Relaxed structures from a DFT study of the reaction N-H* + InMe3 → N-InMe2* + CH4 (first ligand exchange) on Si(100)-(2×1), with one NH2 and one H on each dimer, and every NH2 on the same side of the row

They can include metastable forms and reference structures, such as a clean host or a free molecule. Learned potentials proposed many of the starting structures, and made any amorphous part.

A slab (C3H37InN4Si56), relaxed in r2SCAN+rVV10 with the first 32 atoms held:
101
Lattice="10.8715 0 0 0 10.8715 0 0 0 27.5" pbc="T T F"
H 0.806 0.806 6.005
H 6.239 0.804 6
H 1.912 1.912 6.005
H 7.35 1.914 6
H 3.524 3.524 6.005
H 8.957 3.522 6
H 4.63 4.63 6.005
H 10.068 4.632 6
H 0.804 6.239 6
H 6.242 6.242 6.005
H 7.348 7.348 6.005
H 1.914 7.35 6
H 3.522 8.957 6
H 8.959 8.959 6.005
H 4.632 10.068 6
H 10.066 10.066 6.005
Si 0 0 6.928
Si 5.436 0 6.928
Si 2.718 2.718 6.928
Si 8.154 2.718 6.928
Si 0 5.436 6.928
Si 5.436 5.436 6.928
Si 2.718 8.154 6.928
Si 8.154 8.154 6.928
Si 4.077 1.359 8.287
Si 9.513 1.359 8.287
Si 1.359 4.077 8.287
Si 6.795 4.077 8.287
Si 4.077 6.795 8.287
Si 9.513 6.795 8.287
Si 1.359 9.513 8.287
Si 6.795 9.513 8.287
Si 8.126 0.023 9.644
Si 5.449 2.695 9.644
Si 10.852 2.742 9.643
Si 8.181 5.418 9.642
Si 2.694 5.457 9.646
Si 0.021 8.123 9.64
Si 5.413 8.18 9.644
Si 2.746 10.853 9.644
Si 1.37 1.368 10.92
Si 4.065 4.069 10.928
Si 6.802 6.803 10.917
Si 9.502 9.496 10.909
Si 6.78 1.356 11.08
Si 9.522 4.085 11.079
Si 1.357 6.793 11.085
Si 4.082 9.521 11.085
Si 5.453 5.424 12.213
Si 0.019 10.841 12.194
Si 2.707 2.725 12.276
Si 8.149 8.158 12.259
Si 5.434 0.002 12.506
Si 8.153 2.717 12.45
Si 0.011 5.432 12.499
Si 2.725 8.153 12.472
Si 9.594 1.263 13.635
Si 6.74 4.152 13.708
Si 4.171 6.715 13.682
Si 9.441 6.864 13.735
Si 1.296 9.589 13.717
Si 3.997 1.436 13.761
Si 1.444 4.028 13.793
Si 6.871 9.45 13.768
Si 0.458 2.199 14.915
Si 4.96 3.234 14.943
Si 7.637 5.951 14.936
Si 10.38 8.661 14.933
Si 2.189 0.507 14.969
Si 3.281 4.973 14.993
Si 5.902 7.662 14.966
Si 8.702 10.392 14.955
H 5.389 2.865 16.327
H 8.018 5.548 16.329
H 10.753 8.309 16.341
H 2.526 0.107 16.366
H 9.977 3.367 16.421
N 10.612 2.575 16.52
N 5.267 8.114 16.508
N 8.497 0.065 16.609
N 3.08 5.567 16.616
H 2.409 6.318 16.729
H 7.695 0.647 16.82
H 10.019 1.784 16.798
H 4.725 7.406 16.99
H 3.088 2.557 17.218
H 0.143 5.588 17.249
H 5.82 8.657 17.154
H 2.892 4.87 17.328
H 8.613 10.252 17.344
C 2.837 2.607 18.28
C 0.193 5.344 18.315
In 0.759 3.237 18.575
H 2.974 1.604 18.69
H 10.081 5.539 18.748
H 3.562 3.267 18.763
H 0.904 6.03 18.78
H 10.563 0.907 19.595
H 9.298 2.15 19.576
C 10.351 1.96 19.795
H 10.505 2.137 20.86

A slab (C3H37InN4Si56), relaxed in r2SCAN+rVV10 with the first 32 atoms held:
101
Lattice="10.8715 0 0 0 10.8715 0 0 0 27.5" pbc="T T F"
H 0.806 0.806 6.005
H 6.239 0.804 6
H 1.912 1.912 6.005
H 7.35 1.914 6
H 3.524 3.524 6.005
H 8.957 3.522 6
H 4.63 4.63 6.005
H 10.068 4.632 6
H 0.804 6.239 6
H 6.242 6.242 6.005
H 7.348 7.348 6.005
H 1.914 7.35 6
H 3.522 8.957 6
H 8.959 8.959 6.005
H 4.632 10.068 6
H 10.066 10.066 6.005
Si 0 0 6.928
Si 5.436 0 6.928
Si 2.718 2.718 6.928
Si 8.154 2.718 6.928
Si 0 5.436 6.928
Si 5.436 5.436 6.928
Si 2.718 8.154 6.928
Si 8.154 8.154 6.928
Si 4.077 1.359 8.287
Si 9.513 1.359 8.287
Si 1.359 4.077 8.287
Si 6.795 4.077 8.287
Si 4.077 6.795 8.287
Si 9.513 6.795 8.287
Si 1.359 9.513 8.287
Si 6.795 9.513 8.287
Si 8.127 0.023 9.642
Si 5.449 2.696 9.645
Si 10.853 2.742 9.643
Si 8.18 5.417 9.642
Si 2.694 5.457 9.647
Si 0.023 8.121 9.639
Si 5.413 8.18 9.643
Si 2.745 10.853 9.644
Si 1.371 1.369 10.921
Si 4.066 4.072 10.932
Si 6.8 6.802 10.916
Si 9.505 9.497 10.904
Si 6.782 1.356 11.079
Si 9.524 4.086 11.079
Si 1.357 6.791 11.088
Si 4.078 9.516 11.085
Si 5.446 5.434 12.22
Si 8.152 8.157 12.249
Si 0.016 10.844 12.193
Si 2.707 2.725 12.278
Si 8.155 2.72 12.449
Si 0.011 5.43 12.504
Si 2.725 8.147 12.477
Si 5.434 10.868 12.497
Si 9.596 1.267 13.639
Si 6.737 4.152 13.703
Si 4.178 6.726 13.706
Si 9.44 6.869 13.735
Si 1.289 9.584 13.713
Si 4.002 1.432 13.756
Si 1.449 4.027 13.8
Si 6.879 9.449 13.752
Si 0.463 2.197 14.922
Si 4.965 3.228 14.942
Si 7.642 5.941 14.94
Si 10.37 8.667 14.94
Si 2.19 0.5 14.957
Si 3.288 4.97 15.002
Si 5.944 7.665 14.98
Si 8.692 10.401 14.954
H 5.409 2.858 16.321
H 8.023 5.544 16.333
H 10.75 8.307 16.343
H 2.53 0.085 16.352
N 10.642 2.556 16.539
H 10.029 3.367 16.474
N 8.463 0.102 16.594
N 3.099 5.538 16.631
N 5.595 8.13 16.614
H 7.71 0.765 16.737
H 10.039 1.773 16.814
H 2.514 6.356 16.76
H 5.21 9.051 16.771
H 3.128 2.519 17.164
H 5.101 7.449 17.178
H 2.851 4.851 17.334
H 8.399 10.263 17.313
H 0.213 5.534 17.422
C 2.92 2.553 18.237
C 0.248 5.226 18.472
H 3.108 1.553 18.634
In 0.835 3.114 18.615
H 3.641 3.235 18.693
H 10.127 5.378 18.9
H 0.941 5.892 18.99
H 10.617 0.713 19.401
H 9.427 1.99 19.708
C 10.485 1.732 19.774
H 10.766 1.739 20.829

A slab (C3H37InN4Si56), relaxed in r2SCAN+rVV10 with the first 32 atoms held:
101
Lattice="10.8715 0 0 0 10.8715 0 0 0 27.5" pbc="T T F"
H 0.806 0.806 6.005
H 6.239 0.804 6
H 1.912 1.912 6.005
H 7.35 1.914 6
H 3.524 3.524 6.005
H 8.957 3.522 6
H 4.63 4.63 6.005
H 10.068 4.632 6
H 0.804 6.239 6
H 6.242 6.242 6.005
H 7.348 7.348 6.005
H 1.914 7.35 6
H 3.522 8.957 6
H 8.959 8.959 6.005
H 4.632 10.068 6
H 10.066 10.066 6.005
Si 0 0 6.928
Si 5.436 0 6.928
Si 2.718 2.718 6.928
Si 8.154 2.718 6.928
Si 0 5.436 6.928
Si 5.436 5.436 6.928
Si 2.718 8.154 6.928
Si 8.154 8.154 6.928
Si 4.077 1.359 8.287
Si 9.513 1.359 8.287
Si 1.359 4.077 8.287
Si 6.795 4.077 8.287
Si 4.077 6.795 8.287
Si 9.513 6.795 8.287
Si 1.359 9.513 8.287
Si 6.795 9.513 8.287
Si 8.127 0.023 9.642
Si 5.448 2.696 9.645
Si 10.852 2.742 9.643
Si 8.18 5.417 9.642
Si 2.694 5.457 9.647
Si 0.024 8.122 9.639
Si 5.413 8.179 9.643
Si 2.745 10.853 9.644
Si 1.371 1.37 10.921
Si 4.067 4.073 10.932
Si 6.8 6.801 10.916
Si 9.506 9.498 10.905
Si 6.782 1.356 11.078
Si 9.524 4.086 11.079
Si 1.357 6.791 11.088
Si 4.078 9.515 11.085
Si 5.447 5.434 12.222
Si 8.153 8.156 12.249
Si 0.017 10.844 12.194
Si 2.707 2.727 12.278
Si 8.156 2.719 12.448
Si 0.011 5.431 12.504
Si 2.725 8.147 12.478
Si 5.433 10.868 12.497
Si 9.597 1.268 13.639
Si 6.739 4.151 13.704
Si 4.177 6.726 13.707
Si 9.44 6.869 13.735
Si 1.289 9.584 13.715
Si 4.001 1.431 13.755
Si 1.449 4.031 13.801
Si 6.879 9.449 13.751
Si 0.463 2.199 14.922
Si 4.966 3.225 14.94
Si 7.642 5.94 14.941
Si 10.37 8.667 14.94
Si 2.189 0.503 14.958
Si 3.293 4.968 15.005
Si 5.944 7.665 14.98
Si 8.693 10.401 14.952
H 5.4 2.858 16.323
H 8.024 5.541 16.333
H 10.75 8.306 16.342
H 2.53 0.099 16.356
N 10.639 2.559 16.537
H 10.012 3.36 16.463
N 8.465 0.101 16.592
N 3.116 5.521 16.64
N 5.596 8.131 16.613
H 7.727 0.783 16.729
H 10.048 1.769 16.817
H 2.481 6.295 16.791
H 5.21 9.052 16.768
H 3.125 2.515 17.218
H 5.096 7.451 17.174
H 2.934 4.815 17.345
H 8.375 10.261 17.308
H 0.171 5.552 17.356
C 2.885 2.557 18.284
C 0.251 5.283 18.415
In 0.806 3.169 18.61
H 3.029 1.552 18.687
H 3.611 3.216 18.766
H 10.156 5.477 18.882
H 0.983 5.951 18.872
H 10.524 0.811 19.438
H 9.359 2.121 19.695
C 10.411 1.841 19.784
H 10.674 1.867 20.843

A slab (C3H37InN4Si56), relaxed in r2SCAN+rVV10 with the first 32 atoms held:
101
Lattice="10.8715 0 0 0 10.8715 0 0 0 27.5" pbc="T T F"
H 0.806 0.806 6.006
H 6.239 0.804 6
H 1.912 1.912 6.006
H 7.35 1.914 6
H 3.524 3.524 6.006
H 8.957 3.522 6
H 4.63 4.63 6.006
H 10.068 4.632 6
H 0.804 6.239 6
H 6.242 6.242 6.006
H 7.348 7.348 6.006
H 1.914 7.35 6
H 3.522 8.957 6
H 8.959 8.959 6.006
H 4.632 10.068 6
H 10.066 10.066 6.006
Si 0 0 6.928
Si 5.436 0 6.928
Si 2.718 2.718 6.928
Si 8.154 2.718 6.928
Si 0 5.436 6.928
Si 5.436 5.436 6.928
Si 2.718 8.154 6.928
Si 8.154 8.154 6.928
Si 4.077 1.359 8.287
Si 9.513 1.359 8.287
Si 1.359 4.077 8.287
Si 6.795 4.077 8.287
Si 4.077 6.795 8.287
Si 9.513 6.795 8.287
Si 1.359 9.513 8.287
Si 6.795 9.513 8.287
Si 8.127 0.023 9.643
Si 5.449 2.697 9.645
Si 10.853 2.743 9.643
Si 8.181 5.417 9.642
Si 2.694 5.457 9.647
Si 0.024 8.122 9.639
Si 5.413 8.18 9.644
Si 2.745 10.853 9.644
Si 1.371 1.37 10.92
Si 4.067 4.073 10.932
Si 6.8 6.802 10.915
Si 9.506 9.497 10.904
Si 6.782 1.357 11.079
Si 9.524 4.087 11.079
Si 1.358 6.792 11.088
Si 4.078 9.516 11.084
Si 5.448 5.433 12.22
Si 8.153 8.157 12.249
Si 0.018 10.843 12.192
Si 2.707 2.727 12.277
Si 8.155 2.72 12.448
Si 0.011 5.432 12.504
Si 2.726 8.148 12.477
Si 5.433 10.869 12.497
Si 9.598 1.268 13.636
Si 6.738 4.152 13.704
Si 4.179 6.727 13.703
Si 9.439 6.869 13.735
Si 1.289 9.585 13.714
Si 4 1.433 13.755
Si 1.449 4.03 13.799
Si 6.879 9.45 13.751
Si 0.462 2.2 14.92
Si 4.964 3.227 14.94
Si 7.642 5.941 14.941
Si 10.371 8.667 14.939
Si 2.189 0.503 14.958
Si 3.291 4.972 15
Si 5.943 7.666 14.98
Si 8.694 10.403 14.952
H 5.4 2.856 16.322
H 8.025 5.541 16.333
H 10.752 8.306 16.342
H 2.532 0.091 16.354
H 10 3.362 16.448
N 10.631 2.565 16.531
N 8.465 0.109 16.591
N 3.111 5.54 16.63
N 5.586 8.132 16.611
H 7.723 0.787 16.723
H 10.041 1.774 16.813
H 2.504 6.34 16.764
H 5.214 9.058 16.767
H 3.122 2.532 17.224
H 5.076 7.457 17.168
H 2.886 4.847 17.335
H 0.186 5.576 17.324
H 8.377 10.272 17.309
C 2.875 2.58 18.288
C 0.247 5.309 18.384
In 0.793 3.193 18.6
H 3.022 1.579 18.699
H 3.595 3.247 18.768
H 10.145 5.508 18.837
H 0.974 5.976 18.853
H 10.543 0.838 19.484
H 9.336 2.127 19.641
C 10.39 1.878 19.782
H 10.61 1.956 20.848

A slab (H28N4Si56), relaxed in r2SCAN+rVV10 with the first 32 atoms held:
88
Lattice="10.8715 0 0 0 10.8715 0 0 0 27.5" pbc="T T F"
H 0.806 0.806 6.006
H 6.239 0.804 6
H 1.912 1.912 6.006
H 7.35 1.914 6
H 3.524 3.524 6.006
H 8.957 3.522 6
H 4.63 4.63 6.006
H 10.068 4.632 6
H 0.804 6.239 6
H 6.242 6.242 6.006
H 7.348 7.348 6.006
H 1.914 7.35 6
H 3.522 8.957 6
H 8.959 8.959 6.006
H 4.632 10.068 6
H 10.066 10.066 6.006
Si 0 0 6.928
Si 5.436 0 6.928
Si 2.718 2.718 6.928
Si 8.154 2.718 6.928
Si 0 5.436 6.928
Si 5.436 5.436 6.928
Si 2.718 8.154 6.928
Si 8.154 8.154 6.928
Si 4.077 1.359 8.287
Si 9.513 1.359 8.287
Si 1.359 4.077 8.287
Si 6.795 4.077 8.287
Si 4.077 6.795 8.287
Si 9.513 6.795 8.287
Si 1.359 9.513 8.287
Si 6.795 9.513 8.287
Si 8.13 0.023 9.644
Si 5.458 2.695 9.643
Si 10.848 2.741 9.644
Si 8.176 5.414 9.643
Si 2.695 5.459 9.644
Si 0.023 8.131 9.643
Si 5.413 8.177 9.644
Si 2.741 10.849 9.643
Si 1.359 1.359 10.919
Si 4.076 4.076 10.92
Si 6.794 6.795 10.92
Si 9.511 9.511 10.92
Si 6.793 1.359 11.082
Si 9.512 4.078 11.081
Si 1.359 6.796 11.082
Si 4.078 9.514 11.083
Si 2.72 2.715 12.238
Si 5.439 5.432 12.237
Si 8.155 8.151 12.24
Si 0.004 10.867 12.235
Si 8.159 2.713 12.479
Si 0.006 5.43 12.48
Si 2.725 8.149 12.48
Si 5.442 10.866 12.484
Si 9.577 1.266 13.723
Si 4.007 1.43 13.727
Si 1.422 3.985 13.729
Si 6.725 4.145 13.724
Si 4.141 6.703 13.726
Si 9.445 6.864 13.724
Si 6.86 9.421 13.735
Si 1.291 9.582 13.724
Si 2.209 0.509 14.939
Si 4.927 3.23 14.939
Si 7.649 5.942 14.936
Si 10.366 8.663 14.936
Si 0.477 2.196 14.968
Si 3.197 4.917 14.97
Si 5.917 7.627 14.971
Si 8.639 10.352 14.971
H 2.588 0.126 16.338
H 5.306 2.852 16.338
H 8.025 5.563 16.337
H 10.744 8.284 16.336
N 10.841 2.502 16.609
N 2.704 5.233 16.612
N 5.423 7.919 16.618
N 8.162 10.673 16.617
H 7.283 0.288 16.738
H 9.989 3.039 16.711
H 1.819 5.709 16.729
H 4.569 8.448 16.741
H 8.866 0.247 17.194
H 0.673 2.886 17.228
H 3.397 5.673 17.206
H 6.134 8.296 17.235

A slab (C2H33InN4Si56), relaxed in r2SCAN+rVV10 with the first 32 atoms held:
96
Lattice="10.8715 0 0 0 10.8715 0 0 0 27.5" pbc="T T F"
H 0.806 0.806 6.005
H 6.239 0.804 6
H 1.912 1.912 6.005
H 7.35 1.914 6
H 3.524 3.524 6.005
H 8.957 3.522 6
H 4.63 4.63 6.005
H 10.068 4.632 6
H 0.804 6.239 6
H 6.242 6.242 6.005
H 7.348 7.348 6.005
H 1.914 7.35 6
H 3.522 8.957 6
H 8.959 8.959 6.005
H 4.632 10.068 6
H 10.066 10.066 6.005
Si 0 0 6.928
Si 5.436 0 6.928
Si 2.718 2.718 6.928
Si 8.154 2.718 6.928
Si 0 5.436 6.928
Si 5.436 5.436 6.928
Si 2.718 8.154 6.928
Si 8.154 8.154 6.928
Si 4.077 1.359 8.287
Si 9.513 1.359 8.287
Si 1.359 4.077 8.287
Si 6.795 4.077 8.287
Si 4.077 6.795 8.287
Si 9.513 6.795 8.287
Si 1.359 9.513 8.287
Si 6.795 9.513 8.287
Si 8.131 0.024 9.643
Si 5.452 2.7 9.645
Si 10.848 2.742 9.644
Si 8.178 5.413 9.642
Si 2.695 5.459 9.646
Si 0.026 8.124 9.641
Si 5.411 8.178 9.643
Si 2.741 10.851 9.642
Si 1.365 1.364 10.919
Si 4.07 4.077 10.93
Si 6.79 6.791 10.915
Si 9.517 9.508 10.909
Si 6.793 1.364 11.077
Si 9.516 4.082 11.083
Si 1.358 6.79 11.088
Si 4.073 9.512 11.081
Si 5.44 5.433 12.243
Si 8.158 8.148 12.223
Si 0.015 10.858 12.22
Si 2.705 2.726 12.256
Si 5.432 0.005 12.473
Si 8.159 2.716 12.473
Si 0.013 5.422 12.496
Si 2.724 8.145 12.485
Si 9.633 1.307 13.688
Si 3.997 1.431 13.726
Si 6.728 4.145 13.73
Si 4.17 6.731 13.736
Si 9.438 6.865 13.717
Si 6.874 9.444 13.705
Si 1.299 9.588 13.729
Si 1.432 3.996 13.776
Si 4.927 3.223 14.94
Si 7.65 5.944 14.943
Si 10.364 8.661 14.928
Si 8.683 10.394 14.885
Si 2.205 0.515 14.952
Si 3.24 4.957 14.983
Si 5.966 7.674 14.971
Si 0.481 2.226 15.051
H 2.643 0.104 16.323
H 5.314 2.835 16.337
H 8.034 5.574 16.343
H 10.705 8.28 16.333
H 7.528 0.756 16.536
N 8.273 0.062 16.56
N 2.979 5.468 16.628
N 5.691 8.208 16.613
N 0 2.566 16.651
H 5.084 9.013 16.711
H 10.464 3.49 16.758
H 2.472 6.334 16.76
H 7.906 10.158 17.11
H 2.617 4.773 17.268
H 5.371 7.491 17.254
H 0.915 10.093 17.691
In 9.896 1.191 17.966
H 7.823 2.923 18.354
C 0.265 10.382 18.516
H 10.525 9.524 18.797
C 8.406 2.323 19.057
H 0.889 10.655 19.368
H 7.725 1.668 19.602
H 8.873 3 19.773

A slab (C2H33InN4Si56), relaxed in r2SCAN+rVV10 with the first 32 atoms held:
96
Lattice="10.8715 0 0 0 10.8715 0 0 0 27.5" pbc="T T F"
H 0.806 0.806 6.005
H 6.239 0.804 6
H 1.912 1.912 6.005
H 7.35 1.914 6
H 3.524 3.524 6.005
H 8.957 3.522 6
H 4.63 4.63 6.005
H 10.068 4.632 6
H 0.804 6.239 6
H 6.242 6.242 6.005
H 7.348 7.348 6.005
H 1.914 7.35 6
H 3.522 8.957 6
H 8.959 8.959 6.005
H 4.632 10.068 6
H 10.066 10.066 6.005
Si 0 0 6.928
Si 5.436 0 6.928
Si 2.718 2.718 6.928
Si 8.154 2.718 6.928
Si 0 5.436 6.928
Si 5.436 5.436 6.928
Si 2.718 8.154 6.928
Si 8.154 8.154 6.928
Si 4.077 1.359 8.287
Si 9.513 1.359 8.287
Si 1.359 4.077 8.287
Si 6.795 4.077 8.287
Si 4.077 6.795 8.287
Si 9.513 6.795 8.287
Si 1.359 9.513 8.287
Si 6.795 9.513 8.287
Si 8.131 0.024 9.643
Si 5.453 2.699 9.644
Si 10.849 2.741 9.644
Si 8.177 5.414 9.643
Si 2.695 5.459 9.646
Si 0.026 8.125 9.641
Si 5.411 8.177 9.643
Si 2.742 10.85 9.642
Si 1.364 1.362 10.917
Si 4.071 4.078 10.928
Si 6.789 6.792 10.918
Si 9.517 9.509 10.91
Si 6.793 1.363 11.077
Si 9.515 4.082 11.082
Si 1.359 6.792 11.087
Si 4.073 9.511 11.082
Si 2.707 2.724 12.249
Si 5.438 5.433 12.244
Si 8.156 8.15 12.225
Si 0.015 10.856 12.222
Si 5.433 0.004 12.474
Si 8.159 2.716 12.473
Si 0.012 5.424 12.491
Si 2.725 8.145 12.487
Si 9.634 1.308 13.688
Si 3.997 1.43 13.722
Si 6.728 4.144 13.73
Si 4.169 6.729 13.74
Si 9.437 6.864 13.714
Si 6.875 9.447 13.712
Si 1.3 9.587 13.732
Si 1.435 3.998 13.763
Si 4.926 3.221 14.938
Si 7.649 5.943 14.942
Si 10.363 8.657 14.928
Si 8.689 10.396 14.892
Si 2.206 0.518 14.951
Si 0.486 2.233 15.042
Si 3.237 4.952 14.982
Si 5.966 7.674 14.973
H 2.648 0.115 16.324
H 5.313 2.833 16.334
H 8.032 5.574 16.342
H 10.694 8.265 16.333
N 8.298 0.069 16.57
H 7.557 0.769 16.552
N 0.015 2.586 16.643
N 2.951 5.444 16.628
N 5.692 8.199 16.618
H 10.463 3.504 16.742
H 5.076 8.997 16.723
H 2.476 6.328 16.76
H 7.931 10.168 17.126
H 2.538 4.752 17.243
H 5.389 7.476 17.261
H 0.861 10.023 17.604
In 9.943 1.2 17.964
H 7.893 2.949 18.414
C 0.344 10.406 18.481
H 10.635 9.597 18.927
C 8.473 2.32 19.092
H 1.091 10.737 19.203
H 7.787 1.66 19.626
H 8.957 2.968 19.824

A slab (C2H33InN4Si56), relaxed in r2SCAN+rVV10 with the first 32 atoms held:
96
Lattice="10.8715 0 0 0 10.8715 0 0 0 27.5" pbc="T T F"
H 0.806 0.806 6.005
H 6.239 0.804 6
H 1.912 1.912 6.005
H 7.35 1.914 6
H 3.524 3.524 6.005
H 8.957 3.522 6
H 4.63 4.63 6.005
H 10.068 4.632 6
H 0.804 6.239 6
H 6.242 6.242 6.005
H 7.348 7.348 6.005
H 1.914 7.35 6
H 3.522 8.957 6
H 8.959 8.959 6.005
H 4.632 10.068 6
H 10.066 10.066 6.005
Si 0 0 6.928
Si 5.436 0 6.928
Si 2.718 2.718 6.928
Si 8.154 2.718 6.928
Si 0 5.436 6.928
Si 5.436 5.436 6.928
Si 2.718 8.154 6.928
Si 8.154 8.154 6.928
Si 4.077 1.359 8.287
Si 9.513 1.359 8.287
Si 1.359 4.077 8.287
Si 6.795 4.077 8.287
Si 4.077 6.795 8.287
Si 9.513 6.795 8.287
Si 1.359 9.513 8.287
Si 6.795 9.513 8.287
Si 8.131 0.024 9.643
Si 5.453 2.699 9.645
Si 10.849 2.742 9.645
Si 8.178 5.413 9.642
Si 2.695 5.459 9.646
Si 0.026 8.125 9.641
Si 5.411 8.177 9.643
Si 2.741 10.851 9.642
Si 1.365 1.364 10.919
Si 4.07 4.077 10.929
Si 6.791 6.791 10.916
Si 9.517 9.508 10.91
Si 6.793 1.364 11.077
Si 9.516 4.082 11.083
Si 1.358 6.791 11.088
Si 4.073 9.511 11.081
Si 5.44 5.432 12.241
Si 8.158 8.148 12.225
Si 0.015 10.857 12.222
Si 2.706 2.726 12.255
Si 5.432 0.004 12.473
Si 8.16 2.715 12.473
Si 0.013 5.424 12.497
Si 2.723 8.145 12.485
Si 9.634 1.307 13.689
Si 3.997 1.429 13.725
Si 6.729 4.145 13.728
Si 4.169 6.729 13.734
Si 9.437 6.865 13.719
Si 6.874 9.444 13.707
Si 1.299 9.587 13.73
Si 1.434 4 13.774
Si 4.93 3.22 14.938
Si 7.646 5.944 14.944
Si 10.363 8.661 14.93
Si 8.683 10.396 14.888
Si 2.204 0.515 14.952
Si 0.483 2.23 15.048
Si 3.244 4.954 14.984
Si 5.962 7.675 14.97
H 2.642 0.109 16.326
H 5.316 2.834 16.335
H 8.026 5.572 16.344
H 10.703 8.278 16.335
H 7.525 0.757 16.537
N 8.274 0.067 16.562
N 0.009 2.571 16.649
N 2.986 5.465 16.63
N 5.681 8.205 16.612
H 5.069 9.007 16.708
H 10.502 3.506 16.768
H 2.462 6.32 16.76
H 7.912 10.163 17.116
H 5.36 7.485 17.25
H 2.643 4.765 17.276
H 0.902 10.092 17.691
In 9.897 1.203 17.964
H 7.806 2.916 18.345
C 0.254 10.386 18.515
H 10.506 9.534 18.796
C 8.423 2.357 19.052
H 0.879 10.655 19.367
H 7.773 1.725 19.657
H 8.909 3.074 19.714

A slab (C2H33InN4Si56), relaxed in r2SCAN+rVV10 with the first 32 atoms held:
96
Lattice="10.8715 0 0 0 10.8715 0 0 0 27.5" pbc="T T F"
H 0.806 0.806 6.006
H 6.239 0.804 6
H 1.912 1.912 6.006
H 7.35 1.914 6
H 3.524 3.524 6.006
H 8.957 3.522 6
H 4.63 4.63 6.006
H 10.068 4.632 6
H 0.804 6.239 6
H 6.242 6.242 6.006
H 7.348 7.348 6.006
H 1.914 7.35 6
H 3.522 8.957 6
H 8.959 8.959 6.006
H 4.632 10.068 6
H 10.066 10.066 6.006
Si 0 0 6.928
Si 5.436 0 6.928
Si 2.718 2.718 6.928
Si 8.154 2.718 6.928
Si 0 5.436 6.928
Si 5.436 5.436 6.928
Si 2.718 8.154 6.928
Si 8.154 8.154 6.928
Si 4.077 1.359 8.287
Si 9.513 1.359 8.287
Si 1.359 4.077 8.287
Si 6.795 4.077 8.287
Si 4.077 6.795 8.287
Si 9.513 6.795 8.287
Si 1.359 9.513 8.287
Si 6.795 9.513 8.287
Si 8.131 0.024 9.643
Si 5.454 2.699 9.644
Si 10.848 2.742 9.644
Si 8.175 5.415 9.643
Si 2.696 5.46 9.646
Si 0.027 8.126 9.641
Si 5.411 8.177 9.644
Si 2.743 10.849 9.642
Si 1.365 1.36 10.914
Si 4.073 4.079 10.928
Si 6.789 6.792 10.921
Si 9.517 9.509 10.91
Si 6.792 1.363 11.078
Si 9.513 4.084 11.081
Si 1.36 6.793 11.087
Si 4.073 9.511 11.084
Si 2.711 2.72 12.244
Si 5.437 5.434 12.249
Si 8.158 8.151 12.228
Si 0.015 10.857 12.221
Si 5.433 0.004 12.475
Si 8.158 2.717 12.472
Si 0.012 5.426 12.489
Si 2.725 8.145 12.491
Si 9.634 1.31 13.686
Si 3.998 1.43 13.724
Si 1.436 3.996 13.749
Si 6.727 4.144 13.733
Si 4.168 6.729 13.749
Si 9.441 6.867 13.717
Si 6.876 9.446 13.713
Si 1.298 9.59 13.732
Si 4.923 3.222 14.94
Si 7.654 5.942 14.943
Si 10.364 8.663 14.933
Si 8.687 10.402 14.891
Si 2.203 0.52 14.952
Si 0.487 2.239 15.035
Si 3.226 4.949 14.98
Si 5.97 7.673 14.977
H 2.638 0.116 16.327
H 5.309 2.833 16.337
H 8.041 5.574 16.342
H 10.703 8.278 16.338
H 7.529 0.774 16.529
N 8.283 0.09 16.562
N 0.02 2.615 16.632
N 2.9 5.42 16.625
N 5.703 8.196 16.624
H 10.469 3.536 16.712
H 5.086 8.992 16.733
H 2.444 6.313 16.758
H 7.928 10.19 17.126
H 2.441 4.726 17.204
H 5.409 7.474 17.271
H 0.844 10.107 17.692
In 9.896 1.266 17.958
H 7.851 3.046 18.256
C 0.254 10.461 18.537
H 10.51 9.638 18.904
C 8.404 2.452 18.987
H 0.938 10.764 19.331
H 7.697 1.833 19.539
H 8.875 3.139 19.692
